Relaxed structures from a DFT study of interstitial Li at the I2 stacking fault on (0001) in AlN (P63mc)

They can include metastable forms and reference structures, such as a clean host or a free molecule. Learned potentials proposed many of the starting structures, and made any amorphous part.

A guest at one site (Al120LiN120, charge +1), relaxed in r2SCAN:
241
Lattice="9.3213 -5.3817 0 0 10.7633 0 -1.5536 -0.8969 24.9637" pbc="T T T"
N 4.662 -2.69 1.87
N 7.771 -2.692 1.87
N 0.001 0.001 1.873
N 3.107 0.001 1.873
N 6.215 -0.001 1.87
N 1.554 2.691 1.873
N 4.659 2.69 1.869
N 7.768 2.692 1.871
N 0.001 5.382 1.871
N 3.107 5.382 1.87
N 6.215 5.381 1.87
N 1.554 8.076 1.87
Al 6.217 -3.587 2.454
Al 1.554 -0.896 2.461
Al 4.661 -0.896 2.457
Al 7.769 -0.898 2.454
Al 0.002 1.794 2.461
Al 3.107 1.794 2.461
Al 6.213 1.794 2.454
Al 1.554 4.485 2.457
Al 4.66 4.483 2.454
Al 7.769 4.485 2.457
Al 0.002 7.177 2.454
Al 3.107 7.177 2.454
N 6.218 -3.588 4.354
N 1.554 -0.894 4.366
N 4.661 -0.897 4.361
N 7.77 -0.9 4.354
N 0.003 1.793 4.366
N 3.105 1.793 4.366
N 6.211 1.794 4.354
N 1.554 4.485 4.361
N 4.659 4.482 4.354
N 7.768 4.485 4.361
N 0.002 7.179 4.354
N 3.106 7.179 4.354
Al 4.664 -2.695 4.933
Al 7.77 -2.691 4.944
Al -0.001 -0.001 4.948
Al 3.109 -0.001 4.948
Al 6.22 0 4.933
Al 1.554 2.693 4.948
Al 4.66 2.69 4.944
Al 7.766 2.687 4.933
Al -0.002 5.386 4.933
Al 3.11 5.386 4.933
Al 6.21 5.382 4.933
Al 1.554 8.075 4.944
N 4.669 -2.7 6.833
N 6.227 -0.002 6.833
N 7.76 2.682 6.833
N -0.003 5.394 6.833
N 3.112 5.394 6.833
N 6.203 5.38 6.833
N 7.775 -2.694 6.851
N -0.008 -0.005 6.863
N 3.116 -0.005 6.863
N 1.554 2.701 6.863
N 4.655 2.687 6.851
N 1.554 8.08 6.852
Al 6.219 -3.595 7.425
Al 1.554 -0.893 7.436
Al 4.689 -0.913 7.395
Al 7.778 -0.897 7.425
Al 0.004 1.793 7.436
Al 3.105 1.792 7.436
Al 6.21 1.786 7.425
Al 1.554 4.517 7.395
Al 4.652 4.485 7.425
Al 7.74 4.469 7.395
Al -0.004 7.184 7.425
Al 3.112 7.184 7.425
N 6.235 -3.608 9.329
N 4.742 -0.943 9.299
N 7.796 -0.903 9.33
N 6.195 1.774 9.33
N 7.688 4.439 9.299
N 4.633 4.478 9.33
N 1.554 4.578 9.299
N -0.007 7.203 9.33
N 3.116 7.203 9.33
N 1.554 -0.853 9.359
N 0.039 1.772 9.359
N 3.07 1.772 9.359
Al 4.69 -2.717 9.929
Al 7.78 -2.697 9.932
Al -0.143 -0.082 9.856
Al 3.251 -0.082 9.856
Al 6.252 -0.011 9.929
Al 4.65 2.685 9.932
Al 7.74 2.665 9.929
Al 1.554 2.856 9.856
Al -0.008 5.42 9.929
Al 3.116 5.42 9.929
Al 6.177 5.371 9.929
Al 1.554 8.086 9.932
Li 1.554 0.897 10.552
N 4.661 -2.687 11.834
N 7.768 -2.69 11.835
N 0.033 0.019 11.806
N 3.075 0.019 11.806
N 6.212 -0.001 11.834
N 1.554 2.654 11.807
N 4.662 2.691 11.835
N 7.769 2.694 11.834
N 0.003 5.38 11.834
N 3.105 5.38 11.834
N 6.218 5.381 11.834
N 1.554 8.073 11.835
Al 7.771 -4.48 12.446
Al 3.103 -1.793 12.446
Al 4.658 0.901 12.446
Al -0.001 3.584 12.446
Al 3.11 3.583 12.446
Al 0.006 8.971 12.446
Al 6.216 -1.794 12.454
Al 7.768 0.897 12.455
Al 6.214 3.588 12.454
Al 1.554 6.28 12.454
Al 4.661 6.279 12.455
Al 1.554 0.897 12.629
N 7.774 -4.485 14.351
N 3.105 -1.788 14.351
N 6.215 -1.794 14.355
N 1.554 0.897 14.448
N 4.655 0.897 14.351
N 7.768 0.897 14.354
N 0.004 3.583 14.351
N 3.104 3.583 14.351
N 6.214 3.588 14.355
N 1.554 6.28 14.355
N 4.661 6.279 14.354
N 0.003 8.975 14.351
Al 6.215 -3.588 14.97
Al 1.554 -0.919 15.005
Al 4.662 -0.897 14.973
Al 7.769 -0.896 14.97
Al -0.019 1.806 15.005
Al 3.127 1.806 15.005
Al 6.215 1.793 14.97
Al 1.554 4.486 14.973
Al 4.661 4.486 14.97
Al 7.767 4.485 14.973
Al 0 7.176 14.97
Al 3.109 7.176 14.97
N 6.216 -3.589 16.86
N 1.554 -0.903 16.882
N 4.661 -0.896 16.863
N 7.77 -0.897 16.86
N -0.005 1.797 16.882
N 3.113 1.797 16.882
N 6.214 1.793 16.86
N 1.554 4.485 16.863
N 4.66 4.485 16.86
N 7.769 4.485 16.863
N 0 7.177 16.86
N 3.108 7.177 16.86
Al 7.764 -4.486 17.475
Al 3.112 -1.797 17.475
Al 6.216 -1.794 17.465
Al 1.554 0.897 17.474
Al 4.666 0.895 17.475
Al 7.768 0.897 17.465
Al 0 3.593 17.475
Al 3.108 3.593 17.475
Al 6.214 3.587 17.465
Al 1.554 6.28 17.465
Al 4.661 6.279 17.465
Al -0.003 8.967 17.475
N 7.767 -4.486 19.363
N 3.11 -1.795 19.363
N 6.216 -1.794 19.358
N 1.554 0.897 19.363
N 4.663 0.896 19.364
N 7.768 0.897 19.357
N 0.001 3.59 19.363
N 3.108 3.59 19.364
N 6.214 3.588 19.357
N 1.554 6.28 19.357
N 4.661 6.279 19.357
N -0.001 8.969 19.363
Al 6.214 -3.587 19.96
Al 1.554 -0.897 19.96
Al 4.663 -0.898 19.962
Al 7.768 -0.896 19.96
Al 0 1.795 19.96
Al 3.108 1.795 19.961
Al 6.216 1.795 19.96
Al 1.554 4.487 19.962
Al 4.662 4.486 19.96
Al 7.767 4.484 19.962
Al 0 7.175 19.96
Al 3.108 7.175 19.96
N 6.214 -3.587 21.854
N 1.554 -0.897 21.854
N 4.662 -0.897 21.855
N 7.768 -0.896 21.854
N 0 1.794 21.854
N 3.108 1.794 21.854
N 6.215 1.795 21.854
N 1.554 4.486 21.855
N 4.662 4.485 21.854
N 7.768 4.485 21.854
N 0.001 7.175 21.854
N 3.108 7.175 21.854
Al 7.768 -4.484 22.448
Al 3.108 -1.794 22.448
Al 6.215 -1.794 22.45
Al 1.554 0.897 22.448
Al 4.662 0.897 22.448
Al 7.768 0.897 22.449
Al 0 3.588 22.449
Al 3.108 3.588 22.448
Al 6.215 3.588 22.45
Al 1.554 6.279 22.45
Al 4.661 6.279 22.449
Al 0.001 8.97 22.448
N 7.769 -4.485 24.345
N 3.107 -1.793 24.345
N 6.215 -1.794 24.346
N 1.553 0.897 24.345
N 4.661 0.897 24.345
N 7.768 0.897 24.345
N 0.001 3.588 24.345
N 3.108 3.588 24.345
N 6.215 3.588 24.346
N 1.554 6.279 24.346
N 4.662 6.279 24.345
N 0.001 8.97 24.345
Al 3.108 -3.587 24.935
Al 6.216 -3.588 24.935
Al -1.553 -0.896 24.937
Al 1.554 -0.896 24.936
Al 4.661 -0.897 24.935
Al 0.001 1.794 24.936
Al 3.107 1.794 24.934
Al 6.215 1.794 24.935
Al -1.552 4.485 24.935
Al 1.554 4.485 24.935
Al 4.661 4.485 24.935
Al 0.001 7.177 24.935

A guest at one site (Al120LiN120, charge +1), relaxed in r2SCAN:
241
Lattice="9.3213 -5.3817 0 0 10.7633 0 -1.5536 -0.8969 24.9637" pbc="T T T"
Al 3.166 -0.034 0.016
Al 1.554 2.759 0.016
Al 9.262 5.348 0.016
N 4.665 -2.691 1.86
N 7.776 -2.695 1.852
N -0.005 -0.003 1.879
N 3.112 -0.003 1.879
N 6.217 -0.003 1.86
N 1.554 2.697 1.879
N 4.652 2.686 1.852
N 7.764 2.69 1.86
N 0.001 5.386 1.86
N 3.106 5.386 1.86
N 6.212 5.379 1.86
N 1.554 8.082 1.852
Al 6.217 -3.59 2.465
Al 1.554 -0.9 2.481
Al 4.673 -0.904 2.479
Al 7.772 -0.898 2.465
Al -0.002 1.795 2.481
Al 3.11 1.795 2.481
Al 6.211 1.791 2.465
Al 1.554 4.499 2.479
Al 4.657 4.484 2.465
Al 7.756 4.478 2.479
Al -0.001 7.18 2.465
Al 3.108 7.18 2.465
N 6.216 -3.588 4.355
N 1.553 -0.897 4.363
N 4.662 -0.898 4.363
N 7.769 -0.898 4.355
N 0 1.794 4.363
N 3.107 1.794 4.363
N 6.212 1.794 4.355
N 1.553 4.487 4.363
N 4.659 4.484 4.355
N 7.766 4.484 4.363
N 0 7.177 4.355
N 3.106 7.177 4.355
Al 4.661 -2.693 4.963
Al 7.767 -2.69 4.965
Al -0.002 -0.001 4.967
Al 3.108 -0.001 4.967
Al 6.216 0 4.963
Al 1.553 2.693 4.967
Al 4.662 2.692 4.965
Al 7.767 2.689 4.963
Al -0.001 5.384 4.963
Al 3.108 5.384 4.963
Al 6.212 5.382 4.963
Al 1.553 8.071 4.965
N 4.661 -2.692 6.852
N 7.767 -2.691 6.854
N -0.001 0 6.855
N 3.107 0 6.855
N 6.215 0 6.852
N 1.553 2.691 6.855
N 4.661 2.691 6.853
N 7.767 2.69 6.852
N -0.001 5.382 6.852
N 3.107 5.382 6.852
N 6.213 5.382 6.852
N 1.553 8.072 6.854
Al 6.214 -3.588 7.454
Al 1.553 -0.897 7.455
Al 4.661 -0.897 7.453
Al 7.768 -0.897 7.454
Al -0.001 1.794 7.455
Al 3.107 1.794 7.455
Al 6.214 1.794 7.454
Al 1.553 4.486 7.453
Al 4.66 4.485 7.454
Al 7.767 4.484 7.453
Al -0.001 7.176 7.454
Al 3.107 7.176 7.454
N 6.214 -3.588 9.346
N 1.553 -0.897 9.347
N 4.661 -0.897 9.346
N 7.767 -0.897 9.346
N 0 1.794 9.347
N 3.107 1.794 9.347
N 6.214 1.794 9.346
N 1.553 4.485 9.346
N 4.66 4.485 9.346
N 7.767 4.485 9.346
N 0 7.175 9.346
N 3.107 7.176 9.346
Al 4.66 -2.691 9.942
Al 7.767 -2.691 9.943
Al -0.001 0 9.943
Al 3.107 0 9.942
Al 6.214 0 9.942
Al 1.553 2.691 9.942
Al 4.661 2.691 9.942
Al 7.768 2.691 9.943
Al 0 5.382 9.942
Al 3.107 5.382 9.942
Al 6.214 5.382 9.943
Al 1.553 8.072 9.943
N 4.66 -2.69 11.85
N 7.767 -2.691 11.85
N 0 0 11.851
N 3.107 0.001 11.85
N 6.214 0 11.85
N 1.554 2.691 11.85
N 4.661 2.691 11.85
N 7.768 2.691 11.85
N 0 5.381 11.85
N 3.107 5.382 11.85
N 6.214 5.382 11.85
N 1.553 8.072 11.85
Al 7.768 -4.485 12.455
Al 3.106 -1.793 12.453
Al 6.214 -1.794 12.454
Al 1.553 0.897 12.455
Al 4.66 0.897 12.453
Al 7.768 0.897 12.454
Al 0 3.587 12.453
Al 3.107 3.588 12.453
Al 6.215 3.588 12.454
Al 1.553 6.279 12.454
Al 4.66 6.279 12.454
Al 0 8.97 12.455
N 7.768 -4.484 14.367
N 3.106 -1.792 14.364
N 6.214 -1.794 14.364
N 1.554 0.897 14.367
N 4.661 0.898 14.364
N 7.769 0.897 14.364
N 0 3.586 14.364
N 3.108 3.588 14.364
N 6.216 3.589 14.364
N 1.553 6.279 14.364
N 4.661 6.28 14.364
N 0 8.97 14.367
Al 6.215 -3.587 14.964
Al 1.553 -0.896 14.966
Al 4.66 -0.896 14.961
Al 7.769 -0.897 14.961
Al 0 1.794 14.966
Al 3.107 1.794 14.964
Al 6.215 1.795 14.961
Al 1.553 4.484 14.961
Al 4.662 4.485 14.961
Al 7.769 4.485 14.966
Al 0 7.176 14.964
Al 3.107 7.177 14.961
N 6.215 -3.587 16.866
N 1.552 -0.896 16.87
N 4.659 -0.896 16.86
N 7.769 -0.898 16.86
N 0 1.793 16.87
N 3.107 1.794 16.866
N 6.216 1.796 16.86
N 1.553 4.483 16.86
N 4.663 4.485 16.86
N 7.77 4.486 16.87
N 0 7.176 16.866
N 3.106 7.178 16.86
Al 3.108 -1.793 17.448
Al 6.213 -1.79 17.441
Al 4.665 0.897 17.441
Al 7.766 0.895 17.441
Al 0 3.588 17.448
Al 3.109 3.592 17.441
Al 6.215 3.588 17.448
Al 1.556 6.276 17.441
Al 4.658 6.279 17.441
Al 7.767 -4.483 17.451
Al 1.555 0.898 17.45
Al 0 8.968 17.451
N 6.21 -1.787 19.341
N 4.669 0.898 19.341
N 7.765 0.89 19.341
N 3.112 3.595 19.341
N 1.557 6.272 19.341
N 4.653 6.28 19.341
N 7.762 -4.481 19.363
N 3.105 -1.792 19.353
N 1.56 0.901 19.363
N 0 3.585 19.353
N 6.218 3.59 19.353
N 0 8.963 19.363
Al 6.194 -3.575 19.908
Al 1.555 -0.897 19.933
Al 4.659 -0.892 19.932
Al 7.765 -0.901 19.932
Al 0 1.795 19.933
Al 3.128 1.806 19.908
Al 6.22 1.794 19.932
Al 1.557 4.481 19.932
Al 4.663 4.49 19.932
Al 7.768 4.485 19.933
Al 0 7.152 19.908
Al 3.102 7.176 19.932
N 6.164 -3.558 21.811
N 4.65 -0.886 21.835
N 7.764 -0.911 21.835
N 3.157 1.823 21.811
N 6.229 1.798 21.835
N 1.558 4.47 21.835
N 4.672 4.496 21.835
N 0 7.118 21.811
N 3.093 7.18 21.835
N 1.534 -0.885 21.853
N 0 1.772 21.853
N 7.788 4.497 21.853
Al 7.68 -4.433 22.347
Al 1.642 0.948 22.347
Al 0 8.868 22.347
Al 3.105 -1.792 22.433
Al 6.2 -1.777 22.429
Al 4.682 0.902 22.429
Al 7.761 0.876 22.429
Al 0 3.586 22.433
Al 3.122 3.604 22.429
Al 6.217 3.589 22.433
Al 1.561 6.258 22.429
Al 4.64 6.284 22.429
Li 0 0 23.537
N 7.798 -4.502 24.3
N 3.125 -1.804 24.331
N 6.224 -1.798 24.325
N 1.524 0.88 24.3
N 4.652 0.891 24.325
N 7.767 0.908 24.325
N 0 3.609 24.331
N 3.097 3.583 24.325
N 6.196 3.578 24.331
N 1.555 6.29 24.325
N 4.67 6.273 24.325
N 0 9.004 24.3
Al 6.223 -3.593 24.925
Al 4.674 -0.902 24.933
Al 7.766 -0.883 24.933
Al 3.098 1.789 24.925
Al 6.203 1.786 24.933
Al 1.555 4.499 24.933
Al 4.648 4.48 24.933
Al 0 7.186 24.925
Al 3.118 7.168 24.933

A guest at one site (Al120LiN120, charge +1), relaxed in r2SCAN:
241
Lattice="9.3213 -5.3817 0 0 10.7633 0 -1.5536 -0.8969 24.9637" pbc="T T T"
Li 1.554 0.898 1.065
N 0.03 0.018 1.828
N 3.078 0.018 1.828
N 1.554 2.657 1.828
N 4.651 -2.685 1.853
N 7.75 -2.68 1.859
N 6.206 0.007 1.853
N 4.679 2.702 1.859
N 7.778 2.697 1.853
N 0 5.372 1.853
N 3.108 5.372 1.853
N 6.224 5.389 1.853
N 1.554 8.053 1.859
Al 6.202 -3.581 2.461
Al 1.554 -0.964 2.508
Al 4.652 -0.891 2.453
Al 7.757 -0.888 2.461
Al -0.059 1.829 2.508
Al 3.167 1.829 2.508
Al 6.227 1.8 2.461
Al 1.554 4.475 2.453
Al 4.672 4.494 2.461
Al 7.777 4.491 2.453
Al -0.001 7.163 2.461
Al 3.109 7.163 2.461
N 4.653 -0.891 4.343
N 1.554 4.476 4.344
N 7.776 4.49 4.344
N 6.212 -3.584 4.352
N 1.554 -0.902 4.37
N 7.764 -0.895 4.352
N -0.005 1.798 4.37
N 3.113 1.798 4.37
N 6.217 1.798 4.352
N 4.665 4.486 4.352
N 0.002 7.173 4.352
N 3.106 7.173 4.352
Al 4.657 -2.689 4.957
Al 7.756 -2.683 4.971
Al -0.002 -0.001 4.973
Al 3.11 -0.001 4.973
Al 6.212 0.004 4.957
Al 1.554 2.695 4.973
Al 4.673 2.699 4.971
Al 7.772 2.693 4.957
Al 0 5.379 4.957
Al 3.109 5.379 4.957
Al 6.218 5.385 4.957
Al 1.554 8.06 4.971
N 4.66 -2.689 6.847
N 6.213 0.001 6.847
N 7.769 2.693 6.847
N 0.001 5.381 6.847
N 3.107 5.381 6.847
N 6.216 5.383 6.847
N 7.766 -2.689 6.855
N 0.001 0.001 6.855
N 3.107 0.001 6.855
N 1.554 2.691 6.855
N 4.663 2.693 6.855
N 1.554 8.071 6.855
Al 6.212 -3.587 7.455
Al 1.554 -0.898 7.459
Al 4.662 -0.897 7.457
Al 7.767 -0.894 7.455
Al -0.001 1.796 7.459
Al 3.109 1.796 7.459
Al 6.217 1.795 7.455
Al 1.554 4.487 7.457
Al 4.662 4.487 7.455
Al 7.767 4.485 7.457
Al -0.001 7.174 7.455
Al 3.109 7.175 7.455
N 6.214 -3.587 9.345
N 1.554 -0.897 9.347
N 4.661 -0.896 9.346
N 7.768 -0.895 9.345
N 0 1.795 9.347
N 3.108 1.795 9.347
N 6.215 1.794 9.345
N 1.554 4.486 9.346
N 4.661 4.486 9.345
N 7.768 4.485 9.346
N 0 7.176 9.345
N 3.108 7.176 9.345
Al 4.661 -2.69 9.947
Al 7.767 -2.69 9.946
Al 0 0.001 9.947
Al 3.108 0.001 9.947
Al 6.215 0.001 9.947
Al 1.554 2.692 9.947
Al 4.662 2.692 9.946
Al 7.768 2.691 9.947
Al 0 5.382 9.947
Al 3.108 5.382 9.947
Al 6.214 5.383 9.947
Al 1.554 8.072 9.946
N 4.661 -2.69 11.851
N 7.768 -2.69 11.851
N 0 0.001 11.851
N 3.107 0.001 11.852
N 6.215 0.001 11.851
N 1.554 2.692 11.852
N 4.662 2.692 11.851
N 7.768 2.692 11.851
N 0 5.382 11.851
N 3.108 5.382 11.851
N 6.215 5.383 11.851
N 1.554 8.073 11.851
Al 7.768 -4.484 12.459
Al 3.107 -1.793 12.459
Al 6.214 -1.793 12.459
Al 1.554 0.898 12.459
Al 4.661 0.898 12.459
Al 7.768 0.898 12.459
Al 0 3.588 12.459
Al 3.108 3.588 12.459
Al 6.215 3.589 12.459
Al 1.554 6.279 12.459
Al 4.661 6.279 12.459
Al 0.001 8.97 12.459
N 7.769 -4.484 14.367
N 3.107 -1.793 14.367
N 6.214 -1.793 14.366
N 1.553 0.897 14.367
N 4.661 0.898 14.367
N 7.768 0.898 14.367
N 0 3.588 14.367
N 3.107 3.588 14.367
N 6.215 3.589 14.367
N 1.554 6.279 14.367
N 4.661 6.279 14.367
N 0 8.971 14.367
Al 6.215 -3.587 14.969
Al 1.554 -0.896 14.97
Al 4.661 -0.896 14.969
Al 7.768 -0.896 14.969
Al 0 1.794 14.97
Al 3.107 1.794 14.969
Al 6.214 1.795 14.969
Al 1.554 4.485 14.969
Al 4.661 4.485 14.969
Al 7.768 4.486 14.97
Al 0 7.177 14.969
Al 3.107 7.177 14.969
N 6.216 -3.588 16.866
N 1.553 -0.896 16.869
N 4.661 -0.897 16.867
N 7.769 -0.896 16.867
N 0 1.794 16.869
N 3.106 1.794 16.866
N 6.214 1.795 16.867
N 1.553 4.486 16.867
N 4.661 4.485 16.867
N 7.769 4.486 16.869
N 0 7.178 16.866
N 3.108 7.177 16.867
Al 7.769 -4.484 17.457
Al 3.107 -1.793 17.454
Al 6.215 -1.794 17.451
Al 1.553 0.897 17.457
Al 4.66 0.898 17.451
Al 7.769 0.899 17.451
Al 0 3.588 17.454
Al 3.107 3.588 17.451
Al 6.215 3.589 17.454
Al 1.553 6.28 17.451
Al 4.662 6.28 17.451
Al 0 8.971 17.457
N 7.77 -4.485 19.361
N 3.107 -1.793 19.357
N 6.216 -1.795 19.351
N 1.552 0.897 19.361
N 4.659 0.898 19.351
N 7.769 0.9 19.351
N 0 3.589 19.357
N 3.106 3.587 19.351
N 6.215 3.589 19.357
N 1.553 6.281 19.351
N 4.663 6.28 19.351
N 0 8.972 19.361
Al 6.215 -3.587 19.939
Al 1.555 -0.897 19.942
Al 4.665 -0.895 19.932
Al 7.766 -0.893 19.932
Al 0 1.796 19.942
Al 3.107 1.795 19.939
Al 6.213 1.791 19.932
Al 1.556 4.488 19.932
Al 4.657 4.486 19.932
Al 7.767 4.485 19.942
Al 0 7.176 19.939
Al 3.109 7.173 19.932
N 6.218 -3.589 21.845
N 4.669 -0.897 21.833
N 7.765 -0.889 21.833
N 3.104 1.793 21.845
N 6.21 1.788 21.833
N 1.557 4.493 21.833
N 4.653 4.485 21.833
N 0 7.18 21.845
N 3.112 7.17 21.833
N 1.56 -0.899 21.854
N 0 1.801 21.854
N 7.762 4.482 21.854
Al 7.768 -4.483 22.425
Al 3.128 -1.805 22.4
Al 6.22 -1.792 22.423
Al 1.554 0.898 22.425
Al 4.659 0.893 22.423
Al 7.765 0.902 22.423
Al 0 3.613 22.4
Al 3.102 3.589 22.423
Al 6.194 3.577 22.4
Al 1.557 6.284 22.423
Al 4.663 6.275 22.423
Al 0 8.97 22.425
N 7.788 -4.495 24.345
N 3.158 -1.822 24.303
N 6.229 -1.797 24.327
N 1.534 0.887 24.345
N 4.65 0.887 24.327
N 7.764 0.913 24.327
N 0 3.646 24.303
N 3.093 3.585 24.327
N 6.165 3.56 24.303
N 1.558 6.294 24.327
N 4.672 6.269 24.327
N 0 8.993 24.345
Al 1.642 -0.947 24.838
Al 0 1.897 24.839
Al 7.68 4.435 24.839
Al 6.217 -3.588 24.925
Al 4.683 -0.901 24.921
Al 7.761 -0.875 24.921
Al 3.105 1.794 24.925
Al 6.2 1.779 24.921
Al 1.561 4.507 24.921
Al 4.64 4.481 24.921
Al 0 7.179 24.925
Al 3.122 7.16 24.921

A guest at one site (Al120LiN120, charge +1), relaxed in r2SCAN:
241
Lattice="9.3213 -5.3817 0 0 10.7633 0 -1.5536 -0.8969 24.9637" pbc="T T T"
N 4.661 -2.69 1.872
N 7.767 -2.69 1.871
N 0 0 1.872
N 3.107 0 1.872
N 6.214 0.001 1.872
N 1.554 2.691 1.872
N 4.661 2.692 1.871
N 7.768 2.691 1.872
N 0 5.382 1.872
N 3.107 5.382 1.872
N 6.214 5.382 1.872
N 1.554 8.072 1.871
Al 6.214 -3.587 2.468
Al 1.554 -0.897 2.467
Al 4.661 -0.897 2.468
Al 7.768 -0.896 2.468
Al 0 1.794 2.467
Al 3.108 1.795 2.468
Al 6.214 1.794 2.468
Al 1.554 4.485 2.468
Al 4.661 4.485 2.468
Al 7.768 4.485 2.468
Al 0 7.176 2.468
Al 3.107 7.176 2.468
N 6.214 -3.587 4.363
N 1.554 -0.897 4.362
N 4.661 -0.897 4.362
N 7.768 -0.896 4.362
N 0 1.794 4.362
N 3.107 1.794 4.362
N 6.214 1.794 4.362
N 1.554 4.486 4.362
N 4.661 4.485 4.362
N 7.768 4.485 4.362
N 0 7.176 4.363
N 3.107 7.176 4.362
Al 4.661 -2.69 4.954
Al 7.768 -2.69 4.953
Al 0 0 4.953
Al 3.107 0 4.953
Al 6.214 0 4.954
Al 1.554 2.692 4.953
Al 4.661 2.691 4.954
Al 7.768 2.691 4.953
Al 0 5.382 4.954
Al 3.107 5.382 4.954
Al 6.214 5.382 4.953
Al 1.554 8.073 4.953
N 4.661 -2.69 6.852
N 7.768 -2.69 6.851
N 0 0 6.851
N 3.107 0 6.85
N 6.214 0 6.851
N 1.553 2.692 6.85
N 4.661 2.691 6.852
N 7.767 2.691 6.851
N 0 5.382 6.852
N 3.107 5.382 6.851
N 6.214 5.382 6.851
N 1.554 8.073 6.851
Al 6.215 -3.588 7.436
Al 1.554 -0.897 7.437
Al 4.661 -0.896 7.438
Al 7.768 -0.896 7.438
Al 0 1.795 7.437
Al 3.106 1.794 7.436
Al 6.214 1.794 7.438
Al 1.554 4.485 7.438
Al 4.661 4.485 7.438
Al 7.768 4.485 7.437
Al 0 7.177 7.436
Al 3.107 7.176 7.438
N 6.217 -3.589 9.336
N 1.554 -0.896 9.338
N 4.661 -0.896 9.34
N 7.768 -0.896 9.34
N 0 1.794 9.338
N 3.104 1.793 9.336
N 6.214 1.794 9.34
N 1.554 4.485 9.34
N 4.661 4.485 9.34
N 7.768 4.485 9.338
N 0 7.18 9.336
N 3.107 7.176 9.34
Al 4.665 -2.693 9.917
Al 7.768 -2.691 9.921
Al 0 0.001 9.918
Al 3.106 0 9.921
Al 6.214 0.001 9.925
Al 1.553 2.691 9.921
Al 4.657 2.689 9.917
Al 7.768 2.692 9.921
Al 0 5.387 9.917
Al 3.107 5.382 9.925
Al 6.215 5.382 9.921
Al 1.553 8.074 9.921
N 4.672 -2.697 11.832
N 7.772 -2.691 11.841
N 0 0.001 11.837
N 3.104 -0.003 11.841
N 6.214 0.001 11.843
N 1.549 2.69 11.841
N 4.649 2.685 11.832
N 7.766 2.696 11.841
N 0 5.396 11.832
N 3.107 5.382 11.843
N 6.217 5.379 11.841
N 1.555 8.078 11.841
Al 7.771 -4.486 12.431
Al 3.124 -1.803 12.413
Al 6.219 -1.794 12.437
Al 1.55 0.896 12.431
Al 4.657 0.894 12.437
Al 7.766 0.902 12.437
Al 0 3.608 12.413
Al 3.102 3.587 12.437
Al 6.197 3.578 12.413
Al 1.555 6.284 12.437
Al 4.664 6.276 12.437
Al 0 8.974 12.431
N 3.155 -1.821 14.329
N 0 3.644 14.329
N 6.166 3.56 14.329
N 7.789 -4.496 14.369
N 6.228 -1.798 14.353
N 1.532 0.885 14.369
N 4.649 0.888 14.353
N 7.765 0.912 14.353
N 3.093 3.583 14.353
N 1.556 6.294 14.353
N 4.672 6.27 14.353
N 0 8.994 14.369
Al 1.643 -0.948 14.883
Al 0 1.897 14.883
Al 7.679 4.434 14.883
Al 6.217 -3.589 14.962
Al 4.682 -0.901 14.957
Al 7.761 -0.876 14.957
Al 3.104 1.793 14.962
Al 6.2 1.778 14.957
Al 1.56 4.506 14.957
Al 4.639 4.481 14.957
Al 0 7.18 14.962
Al 3.121 7.16 14.957
Li 0 0 16.065
N 1.523 -0.879 16.83
N 0 1.76 16.83
N 7.798 4.503 16.83
N 6.197 -3.577 16.859
N 4.651 -0.89 16.853
N 7.767 -0.908 16.853
N 3.124 1.804 16.859
N 6.224 1.799 16.853
N 1.554 4.474 16.853
N 4.67 4.491 16.853
N 0 7.156 16.859
N 3.097 7.181 16.853
Al 7.708 -4.45 17.509
Al 3.099 -1.789 17.453
Al 6.203 -1.785 17.46
Al 1.613 0.932 17.509
Al 4.673 0.903 17.46
Al 7.766 0.884 17.46
Al 0 3.579 17.453
Al 3.118 3.597 17.46
Al 6.222 3.593 17.453
Al 1.555 6.265 17.46
Al 4.648 6.285 17.46
Al 0 8.901 17.51
N 3.099 -1.789 19.343
N 0 3.579 19.343
N 6.222 3.593 19.343
N 7.763 -4.481 19.371
N 6.21 -1.793 19.35
N 1.559 0.9 19.371
N 4.663 0.9 19.35
N 7.769 0.894 19.35
N 3.111 3.589 19.35
N 1.552 6.275 19.35
N 4.658 6.282 19.35
N 0 8.964 19.371
Al 6.202 -3.58 19.97
Al 1.556 -0.898 19.973
Al 4.658 -0.894 19.956
Al 7.767 -0.9 19.956
Al 0 1.797 19.973
Al 3.119 1.801 19.97
Al 6.218 1.795 19.956
Al 1.555 4.481 19.956
Al 4.663 4.488 19.956
Al 7.765 4.484 19.973
Al 0 7.162 19.97
Al 3.103 7.177 19.956
N 4.659 -0.896 21.845
N 7.768 -0.898 21.845
N 6.215 1.796 21.845
N 1.553 4.484 21.845
N 4.662 4.486 21.845
N 3.106 7.177 21.845
N 6.212 -3.586 21.853
N 1.553 -0.896 21.854
N 0 1.794 21.854
N 3.109 1.796 21.853
N 7.768 4.485 21.854
N 0 7.174 21.853
Al 7.766 -4.483 22.458
Al 3.108 -1.794 22.455
Al 6.213 -1.791 22.453
Al 1.555 0.898 22.458
Al 4.663 0.897 22.453
Al 7.767 0.896 22.453
Al 0 3.59 22.455
Al 3.108 3.59 22.453
Al 6.213 3.588 22.455
Al 1.555 6.277 22.453
Al 4.658 6.279 22.453
Al 0 8.968 22.458
N 7.767 -4.484 24.345
N 3.108 -1.794 24.344
N 6.214 -1.793 24.342
N 1.554 0.898 24.345
N 4.662 0.897 24.342
N 7.767 0.897 24.342
N 0 3.589 24.344
N 3.107 3.589 24.342
N 6.214 3.588 24.344
N 1.554 6.278 24.342
N 4.66 6.279 24.342
N 0 8.969 24.345
Al 6.213 -3.587 24.943
Al 1.554 -0.897 24.945
Al 4.661 -0.896 24.944
Al 7.767 -0.896 24.944
Al 0 1.795 24.945
Al 3.108 1.795 24.943
Al 6.214 1.794 24.944
Al 1.554 4.485 24.944
Al 4.66 4.485 24.944
Al 7.767 4.485 24.945
Al 0 7.175 24.943
Al 3.107 7.176 24.944
